Relaxed structures: Pnma GdAlO3(110) on R-3c LaAlO3(0001)

1 cell of GdAlO3(110) on 2 of LaAlO3(0001), with [001] along [2-1-10]; the film is strained by +2.6% and +1.9% in the plane and −0.7% along its normal. The learned potential PET-MAD placed the film on the substrate, for up to three pairs of terminations. DFT then relaxed up to 6 Å on each side of the interface, with the rest of the substrate held and the rest of the film rigid, and the same atoms of each slab alone.

The interface (36 Al, 18 Gd, 18 La and 108 O atoms), relaxed in r2SCAN+rVV10:
180
Lattice="-2.6748 4.6329 0 -8.0244 -4.6329 0 0 0 53.76" pbc="T T F"
O -5.95 2.6 7.406
La -5.327 -2.929 7.667
O -6.594 -0.942 7.831
O -9.304 -0.268 7.97
Al -8.057 -1.295 8.847
Al -5.385 3.041 8.945
O -2.523 -0.035 9.743
O -6.782 -2.535 9.805
O -9.333 -2.216 9.83
La -10.658 -0.005 9.824
O -4.114 2.171 9.8
O -4.148 -2.184 9.867
La -5.385 -0.006 9.911
O -7.773 -0.012 10.079
Al -2.652 1.532 10.798
Al -5.378 -3.07 10.99
La -8.071 -1.582 12.04
O -5.556 -1.486 11.993
O -3.944 0.643 11.982
O -1.303 0.866 12.023
O -2.798 3.088 11.983
La -2.634 -1.514 12.082
O -9.307 0.681 12.068
O -6.605 1.007 12.095
Al -5.362 0.017 13.113
Al 0 0.002 13.104
O -7.874 -3.089 14.202
La -5.35 -3.089 14.202
O -9.437 -0.902 14.202
O -4.087 -0.902 14.202
O -6.762 -0.642 14.202
O -1.413 -0.642 14.202
O -5.199 1.544 14.202
La -2.675 1.544 14.202
Al -8.024 -1.544 15.291
Al -2.675 -1.544 15.291
O -6.612 -2.186 16.38
O -8.175 0 16.38
La -5.35 0 16.38
O -2.825 0 16.38
La 0 0 16.38
O -6.612 2.186 16.38
O -1.262 2.186 16.38
O -3.937 2.447 16.38
Al -5.35 -3.089 17.469
Al -2.675 1.544 17.469
O -6.762 -3.73 18.558
La -8.024 -1.544 18.558
O -5.199 -1.544 18.558
La -2.675 -1.544 18.558
O -6.762 0.642 18.558
O -1.413 0.642 18.558
O -4.087 0.902 18.558
O -2.524 3.089 18.558
Al -5.35 0 19.646
Al 0 0 19.646
O -8.175 -3.089 20.735
La -5.35 -3.089 20.735
O -6.612 -0.902 20.735
O -9.287 -0.642 20.735
O -3.937 -0.642 20.735
O -5.5 1.544 20.735
La -2.675 1.544 20.735
O -3.937 3.73 20.735
Al -8.033 -1.532 21.829
Al -2.676 -1.534 21.824
La -8.013 -4.626 22.917
O -4.107 -2.147 22.931
O -7.905 0.042 22.859
La -5.36 0.003 22.902
O -2.512 0.02 22.894
O -4.105 2.183 22.928
O -1.427 2.467 22.91
O -6.77 -2.393 22.977
Al -8.018 1.525 24.03
Al -2.667 1.542 23.999
O -6.562 0.814 24.974
La -7.995 -1.533 25.108
O -9.247 0.573 25.094
O -3.908 0.573 25.102
O -1.22 0.924 25.073
La -5.365 3.072 25.061
O -2.863 3.073 25.105
O -5.455 -1.653 25.273
Al -10.677 0.012 26.171
Al -5.39 0.016 26.21
O -5.266 1.67 27.099
O -7.702 -3.06 27.246
O -6.9 -0.441 27.25
La -2.72 1.538 27.21
Gd -5.312 -3.025 27.324
O -9.531 -0.987 27.303
O -1.454 -0.524 27.301
O -4.218 -0.82 27.467
Al -8.011 -1.515 28.315
Al -5.372 3.059 28.364
O -3.841 2.364 29.213
O -6.551 1.94 29.334
Gd -2.73 4.575 29.259
O -9.148 -2.633 29.432
O -6.475 -1.977 29.355
O -8.432 -0.012 29.428
Gd -5.269 0.022 29.49
O -2.814 -0.15 29.635
Al -5.349 -3.071 30.441
Al -2.704 1.577 30.493
O -2.578 3.335 31.223
Gd -8.141 -1.542 31.337
O -4.93 -1.497 31.481
O -6.913 0.431 31.536
O -4.282 1.134 31.46
O -6.862 -3.451 31.568
Gd -2.602 -1.425 31.649
O -1.557 0.831 31.814
Al -8.008 -4.622 32.584
Al -5.34 0.034 32.569
O -9.098 -0.837 33.296
Gd -8.102 1.48 33.461
O -3.767 -0.355 33.619
O -3.813 3.484 33.566
O -6.368 -1.097 33.725
O -5.808 1.586 33.653
Gd -2.524 1.596 33.817
O -8.035 -3.296 33.972
Al -8.01 -1.504 34.704
Al -2.659 -1.502 34.705
O -7.984 0.29 35.436
Gd -5.473 0.03 35.59
O -1.626 2.72 35.683
O -4.183 -1.858 35.842
O -2.185 0.039 35.757
O -4.228 1.981 35.791
Gd -7.914 -4.486 35.947
O -6.923 -2.17 36.114
Al -5.319 -3.038 36.839
Al -2.645 1.593 36.837
O -6.393 0.725 37.562
Gd -5.398 3.041 37.728
O -9.133 0.412 37.833
O -1.063 1.207 37.886
O -3.103 3.148 37.919
O -3.664 0.464 37.991
Gd -7.844 -1.475 38.083
O -5.331 -1.734 38.239
Al -7.979 -4.574 38.972
Al -5.305 0.057 38.97
O -5.28 1.851 39.702
O -6.946 -0.351 39.949
Gd -2.769 1.591 39.856
O -7.505 -3.033 40.023
O -9.548 -1.091 40.057
O -1.478 -0.296 40.108
Gd -5.209 -2.925 40.214
O -4.219 -0.608 40.38
Al -2.624 -1.482 41.099
Al -7.946 -1.469 41.151
O -3.682 2.289 41.83
Gd -2.718 4.567 41.912
O -6.439 1.96 42.037
O -6.32 -1.8 42.067
O -8.471 0.089 42.197
O -8.958 -2.612 42.345
Gd -5.099 0.116 42.335
O -2.595 -0.176 42.504
Al -5.284 -2.92 43.158
Al -2.535 1.571 43.312
O -2.512 3.397 43.979
O -4.727 -1.379 44.203
O -6.906 0.532 44.213
O -4.178 1.172 44.214
O -6.818 -3.104 44.317
Gd -8.126 -1.31 44.287
Gd -2.469 -1.403 44.462
O -1.446 0.754 44.793
Al -7.811 -4.419 45.051
Al -5.446 0.309 45.322
Gd -5.273 -2.859 46.133
O -9.173 -0.215 46.106
O -5.77 1.918 46.143
O -6.105 -0.93 46.389

The strained slab of Pnma GdAlO3(110) alone (18 Al, 18 Gd and 54 O atoms), relaxed in r2SCAN+rVV10:
90
Lattice="-2.6748 4.6329 0 -8.0244 -4.6329 0 0 0 33.6" pbc="T T F"
O -7.017 -0.468 7.339
O -7.527 -3.302 7.476
O -4.081 -1.226 7.471
Gd -8 1.465 7.459
Al -7.83 -1.708 8.326
Al -2.799 -1.608 8.566
O -3.837 2.461 8.867
Gd -0.111 0.001 9.221
Gd -5.21 -0.112 9.293
O -9.134 -2.573 9.399
O -6.395 -2.008 9.436
O -8.517 -0.069 9.395
O -6.476 1.752 9.355
O -2.769 -0.16 9.615
Al -2.74 1.622 10.311
Al -8.004 1.481 10.471
O -2.661 3.323 11.161
Gd -8.181 -1.573 11.317
O -4.314 1.143 11.306
O -6.87 -3.47 11.55
O -4.874 -1.534 11.456
O -6.958 0.378 11.552
Gd -2.574 -1.398 11.69
O -1.557 0.865 11.764
Al -8.008 -4.614 12.541
Al -5.346 0.025 12.485
O -9.089 -0.831 13.261
Gd -8.094 1.486 13.427
O -3.804 3.49 13.532
O -3.759 -0.349 13.585
O -5.799 1.592 13.618
O -6.36 -1.091 13.69
Gd -2.515 1.602 13.782
O -8.027 -3.29 13.938
Al -8.001 -1.498 14.669
Al -2.65 -1.497 14.671
O -7.976 0.296 15.401
Gd -5.465 0.036 15.555
O -1.618 2.726 15.648
O -2.176 0.045 15.722
O -4.174 -1.852 15.807
O -4.219 1.987 15.756
Gd -7.905 -4.48 15.913
O -6.914 -2.164 16.079
Al -5.311 -3.032 16.804
Al -2.637 1.599 16.803
O -6.385 0.731 17.528
Gd -5.389 3.047 17.693
O -9.124 0.418 17.798
O -1.054 1.213 17.851
O -3.094 3.153 17.885
Gd -7.835 -1.469 18.049
O -3.655 0.47 17.957
O -5.322 -1.728 18.204
Al -7.97 -4.568 18.937
Al -5.296 0.063 18.935
O -5.271 1.857 19.667
Gd -2.76 1.597 19.822
O -6.938 -0.345 19.915
O -7.496 -3.027 19.988
O -9.539 -1.085 20.022
O -1.469 -0.291 20.073
Gd -5.2 -2.919 20.179
O -4.21 -0.602 20.346
Al -7.937 -1.463 21.117
Al -2.615 -1.476 21.065
O -3.674 2.295 21.795
Gd -2.709 4.573 21.877
O -6.311 -1.794 22.032
O -6.431 1.966 22.002
O -8.462 0.095 22.163
O -8.949 -2.606 22.31
Gd -5.091 0.122 22.3
O -2.586 -0.17 22.469
Al -5.275 -2.914 23.123
Al -2.526 1.577 23.278
O -2.504 3.403 23.944
O -4.718 -1.374 24.169
O -6.897 0.537 24.178
O -4.169 1.178 24.179
O -6.81 -3.098 24.282
Gd -8.117 -1.304 24.253
Gd -2.46 -1.397 24.427
O -1.437 0.76 24.758
Al -7.802 -4.413 25.017
Al -5.437 0.314 25.287
Gd -5.264 -2.853 26.098
O -9.164 -0.209 26.072
O -5.762 1.924 26.108
O -6.097 -0.924 26.354
